Relaxed structures: P42/mnm TiO2(110) on Pnnm PtO2(100)

3 cells of TiO2(110) on 4 of PtO2(100), with [1-10] along [001]; the film is strained by +2.0% and −2.8% in the plane and −0.5% along its normal. The learned potential PET-MAD placed the film on the substrate, for up to three pairs of terminations. DFT then relaxed up to 6 Å on each side of the interface, with the rest of the substrate held and the rest of the film rigid, and the same atoms of each slab alone.

The interface (152 O, 40 Pt and 36 Ti atoms), relaxed in r2SCAN+rVV10:
228
Lattice="6.3087 0 0 0 9.0497 0 0 0 56" pbc="T T F"
O 0 1.444 7.315
O 3.154 1.444 7.315
O 0 5.969 7.315
O 3.154 5.969 7.315
Pt 1.574 2.271 8.161
Pt 4.729 2.271 8.161
Pt 1.574 6.796 8.161
Pt 4.729 6.796 8.161
O 3.153 3.373 8.778
O 6.307 3.373 8.778
O 3.153 7.898 8.778
O 6.307 7.898 8.778
O 1.578 1.1 9.754
O 4.733 1.1 9.754
O 1.578 5.624 9.754
O 4.733 5.624 9.754
Pt 0.001 -0.001 10.395
Pt 3.155 -0.001 10.395
Pt 0.001 4.524 10.395
Pt 3.155 4.524 10.395
O 1.579 3.445 11.046
O 4.733 3.445 11.046
O 1.579 7.969 11.046
O 4.733 7.969 11.046
O 0.002 1.188 12.008
O 3.156 1.188 12.008
O 0.002 5.713 12.008
O 3.156 5.713 12.008
Pt 1.577 2.262 12.653
Pt 4.731 2.262 12.653
Pt 1.577 6.787 12.653
Pt 4.731 6.787 12.653
O 0 3.347 13.282
O 3.154 3.347 13.282
O 0 7.872 13.282
O 3.154 7.872 13.282
O 1.577 1.085 14.275
O 4.731 1.085 14.275
O 1.577 5.609 14.275
O 4.731 5.609 14.275
Pt 0 0 14.904
Pt 3.154 0 14.904
Pt 0 4.525 14.904
Pt 3.154 4.525 14.904
O 1.577 3.44 15.533
O 4.731 3.44 15.533
O 1.577 7.965 15.533
O 4.731 7.965 15.533
O 0 1.178 16.526
O 3.154 1.178 16.526
O 0 5.703 16.526
O 3.154 5.703 16.526
Pt 1.577 2.262 17.155
Pt 4.731 2.262 17.155
Pt 1.577 6.787 17.155
Pt 4.731 6.787 17.155
O 0 3.347 17.784
O 3.154 3.347 17.784
O 0 7.872 17.784
O 3.154 7.872 17.784
O 1.577 1.085 18.776
O 4.731 1.085 18.776
O 1.577 5.609 18.776
O 4.731 5.609 18.776
Pt 0 0 19.405
Pt 3.154 0 19.405
Pt 0 4.525 19.405
Pt 3.154 4.525 19.405
O 1.577 3.44 20.035
O 4.731 3.44 20.035
O 1.577 7.965 20.035
O 4.731 7.965 20.035
O 0 1.178 21.027
O 3.154 1.178 21.027
O 0 5.703 21.027
O 3.154 5.703 21.027
Pt 1.577 2.262 21.656
Pt 4.731 2.262 21.656
Pt 1.577 6.787 21.656
Pt 4.731 6.787 21.656
O 0 3.347 22.285
O 3.154 3.347 22.285
O 0 7.872 22.285
O 3.154 7.872 22.285
O 1.577 1.085 23.278
O 4.731 1.085 23.278
O 1.577 5.609 23.278
O 4.731 5.609 23.278
Pt 0.003 0.003 23.894
Pt 3.156 0.002 23.896
Pt 3.152 4.527 23.902
Pt 6.306 4.527 23.901
O 1.577 3.437 24.524
O 4.729 3.444 24.518
O 1.58 7.981 24.526
O 4.731 7.982 24.525
O 0.021 1.169 25.505
O 3.171 1.155 25.521
O 3.144 5.728 25.508
O 6.288 5.735 25.499
Pt 1.597 2.239 26.138
Pt 4.758 2.243 26.114
Pt 1.557 6.8 26.137
Pt 4.713 6.812 26.147
O 0.01 3.337 26.719
O 3.166 3.335 26.708
O 0.006 7.9 26.769
O 3.126 7.861 26.822
O 4.851 0.978 27.672
O 1.528 5.594 27.713
O 4.677 5.624 27.738
O 1.642 1.07 27.802
Pt 3.094 4.498 28.321
Pt 6.256 4.525 28.319
Pt 3.274 0.006 28.398
Pt 0.096 8.96 28.46
O 1.508 3.589 29.143
O 4.677 3.604 29.162
O 1.704 8.002 29.232
O 4.767 8.034 29.261
O 3.93 1.293 29.887
O 3.011 5.453 30.047
O 6.261 5.604 29.989
O 0.13 0.606 30.415
Ti 4.43 2.78 30.905
Ti 1.392 4.588 31.009
Ti 4.611 6.06 30.967
O 0.004 3.218 31.13
Ti 1.36 7.911 31.186
Ti 4.414 8.962 31.154
O 2.614 3.075 31.324
O 2.425 0.385 31.446
Ti 1.211 1.78 31.509
O 3.404 7.405 31.495
O 5.715 7.601 31.608
O 1.395 6.163 31.905
O 4.698 1.452 32.337
O 4.518 4.761 32.267
O 1.291 4.375 33.137
O 1.323 7.949 33.195
O 1.102 1.634 33.269
Ti 1.312 6.158 33.895
O 3.291 0.115 34.344
O 3.275 3.099 34.304
Ti 4.449 4.619 34.256
O 3.218 6.182 34.285
O 5.713 6.195 34.276
Ti 4.575 1.607 34.357
O 5.666 3.178 34.425
O 5.682 0.051 34.459
Ti 1.359 0.072 34.602
Ti 1.34 3.218 34.567
Ti 4.47 7.647 34.587
O 1.326 1.634 35.695
O 1.326 4.65 35.695
O 1.326 7.667 35.695
O 4.483 1.634 36.389
O 4.483 4.651 36.389
O 4.483 7.667 36.389
O 0.096 0.122 37.657
O 2.559 0.129 37.655
Ti 4.483 0.126 37.657
Ti 1.328 1.634 37.656
O 0.096 3.138 37.657
O 2.559 3.146 37.655
Ti 4.483 3.142 37.657
Ti 1.328 4.65 37.656
O 0.096 6.155 37.657
O 2.559 6.163 37.655
Ti 4.483 6.159 37.657
Ti 1.328 7.667 37.656
O 4.481 1.634 38.923
O 4.481 4.65 38.923
O 4.481 7.667 38.923
O 1.329 1.634 39.618
O 1.329 4.651 39.618
O 1.329 7.667 39.618
Ti 1.329 0.126 40.886
O 3.251 0.122 40.886
O 5.714 0.129 40.883
Ti 4.483 1.634 40.885
Ti 1.329 3.142 40.886
O 3.251 3.138 40.886
O 5.714 3.146 40.883
Ti 4.483 4.65 40.885
Ti 1.329 6.159 40.886
O 3.251 6.155 40.886
O 5.714 6.163 40.883
Ti 4.483 7.667 40.885
O 1.326 1.634 42.152
O 1.326 4.65 42.152
O 1.326 7.667 42.152
O 4.483 1.634 42.847
O 4.483 4.651 42.847
O 4.483 7.667 42.847
Ti 4.499 0.127 43.998
Ti 4.499 3.144 43.998
Ti 4.499 6.16 43.998
O 0.068 0.123 44.146
O 2.59 0.123 44.144
O 0.068 3.14 44.146
O 2.59 3.139 44.144
O 0.068 6.156 44.146
O 2.59 6.156 44.144
Ti 1.343 1.632 44.26
Ti 1.343 4.649 44.26
Ti 1.343 7.665 44.26
O 4.481 1.635 45.367
O 4.481 4.651 45.367
O 4.481 7.668 45.367
O 1.329 1.629 46.093
O 1.329 4.646 46.093
O 1.329 7.662 46.093
Ti 4.484 1.636 47.143
Ti 4.484 4.653 47.143
Ti 4.484 7.669 47.143
O 3.295 0.126 47.475
O 5.671 0.128 47.477
O 3.295 3.143 47.475
O 5.671 3.144 47.477
O 3.295 6.16 47.475
O 5.671 6.161 47.477
Ti 1.33 0.142 47.598
Ti 1.33 3.159 47.598
Ti 1.33 6.175 47.598
O 1.329 1.641 48.634
O 1.329 4.657 48.634
O 1.329 7.674 48.634

The strained slab of P42/mnm TiO2(110) alone (72 O and 36 Ti atoms), relaxed in r2SCAN+rVV10:
108
Lattice="6.3087 0 0 0 9.0497 0 0 0 32" pbc="T T F"
O 4.375 1.332 6.643
O 4.375 4.349 6.643
O 4.375 7.365 6.644
Ti 4.376 2.837 7.679
Ti 4.375 5.853 7.678
Ti 4.376 8.87 7.679
O 0.036 2.842 7.786
O 2.407 2.843 7.789
O 0.035 5.859 7.786
O 2.407 5.859 7.788
O 0.036 8.876 7.786
O 2.407 8.875 7.789
Ti 1.222 1.335 8.115
Ti 1.22 4.351 8.115
Ti 1.22 7.368 8.115
O 4.376 1.337 9.187
O 4.377 4.354 9.186
O 4.376 7.371 9.187
O 1.219 1.336 9.896
O 1.219 4.353 9.896
O 1.219 7.369 9.896
Ti 4.374 1.337 11.021
Ti 4.374 4.353 11.021
Ti 4.372 7.37 11.021
O 3.115 2.845 11.139
O 5.634 2.845 11.139
O 3.115 5.861 11.139
O 5.634 5.861 11.14
O 3.115 8.878 11.139
O 5.634 8.878 11.14
Ti 1.219 2.847 11.266
Ti 1.218 5.863 11.265
Ti 1.218 8.88 11.266
O 1.22 1.337 12.424
O 1.22 4.354 12.424
O 1.22 7.37 12.424
O 4.377 1.337 13.119
O 4.377 4.354 13.119
O 4.377 7.37 13.119
Ti 1.222 1.337 14.386
O 2.453 2.849 14.384
Ti 4.376 2.846 14.387
O 6.298 2.841 14.387
Ti 1.222 4.354 14.386
O 2.453 5.866 14.384
Ti 4.376 5.862 14.387
O 6.298 5.858 14.387
Ti 1.222 7.37 14.386
O 2.453 8.882 14.384
Ti 4.376 8.879 14.387
O 6.298 8.875 14.387
O 4.374 1.337 15.653
O 4.374 4.354 15.653
O 4.374 7.37 15.653
O 1.222 1.337 16.348
O 1.222 4.354 16.348
O 1.222 7.37 16.348
Ti 4.376 1.337 17.615
Ti 1.222 2.846 17.615
O 3.144 2.841 17.616
O 5.607 2.849 17.613
Ti 4.376 4.354 17.615
Ti 1.222 5.862 17.615
O 3.144 5.858 17.616
O 5.607 5.866 17.613
Ti 4.376 7.37 17.615
Ti 1.222 8.879 17.615
O 3.144 8.875 17.616
O 5.607 8.882 17.613
O 1.22 1.337 18.882
O 1.22 4.354 18.882
O 1.22 7.37 18.882
O 4.377 1.337 19.577
O 4.377 4.354 19.577
O 4.377 7.37 19.577
Ti 4.392 2.847 20.728
Ti 4.392 5.864 20.728
Ti 4.392 8.88 20.728
O 2.483 2.843 20.874
O 6.27 2.843 20.876
O 2.483 5.859 20.874
O 6.27 5.859 20.876
O 2.483 8.876 20.874
O 6.27 8.876 20.876
Ti 1.237 1.335 20.989
Ti 1.237 4.352 20.989
Ti 1.237 7.368 20.989
O 4.375 1.338 22.097
O 4.375 4.354 22.097
O 4.375 7.371 22.097
O 1.222 1.333 22.823
O 1.222 4.349 22.823
O 1.222 7.366 22.823
Ti 4.378 1.339 23.873
Ti 4.378 4.356 23.873
Ti 4.378 7.373 23.873
O 3.188 2.846 24.204
O 5.564 2.848 24.207
O 3.188 5.863 24.204
O 5.564 5.864 24.207
O 3.188 8.88 24.204
O 5.564 8.881 24.207
Ti 1.224 2.862 24.327
Ti 1.224 5.879 24.327
Ti 1.224 8.895 24.327
O 1.223 1.344 25.364
O 1.223 4.36 25.364
O 1.223 7.377 25.364
